Relaxed structures: Ag3Sn with Pt on 4 of 18 Ag sites and In on 1 of 6 Sn sites

The cell and atoms relaxed within their starting symmetry. The learned potential PET-MAD chose the sites of any additives.

The crystal (Ag14InPt4Sn5), relaxed in r2SCAN:
24
Lattice="6.9998 0.2404 -0.2365 3.4483 7.3785 0.4796 0.3252 2.4326 8.7948" pbc="T T T"
Ag 2.463 3.393 0.914
In 6.523 3.463 1.228
Pt 0.721 0.703 1.295
Pt 4.595 1.445 1.572
Sn 9.24 6.368 1.844
Ag 6.302 6.157 2.433
Ag 4.238 4.006 3.118
Sn 2.485 1.591 3.268
Pt 8.305 4.29 3.356
Ag 6.449 2.015 3.696
Ag 4.224 6.669 4.289
Ag 8.253 7.049 4.487
Sn 6.231 4.643 5.107
Ag 4.325 2.207 5.57
Ag 3.016 4.686 5.781
Ag 1.367 2.406 6.045
Ag 6.13 7.308 6.38
Sn 2.905 7.371 7.021
Ag 7.879 5.222 7.424
Ag 6.246 2.898 7.656
Ag 4.894 5.343 7.889
Sn 3.153 3.048 8.374
Pt 7.854 8.019 8.549
Ag 4.91 7.995 8.996
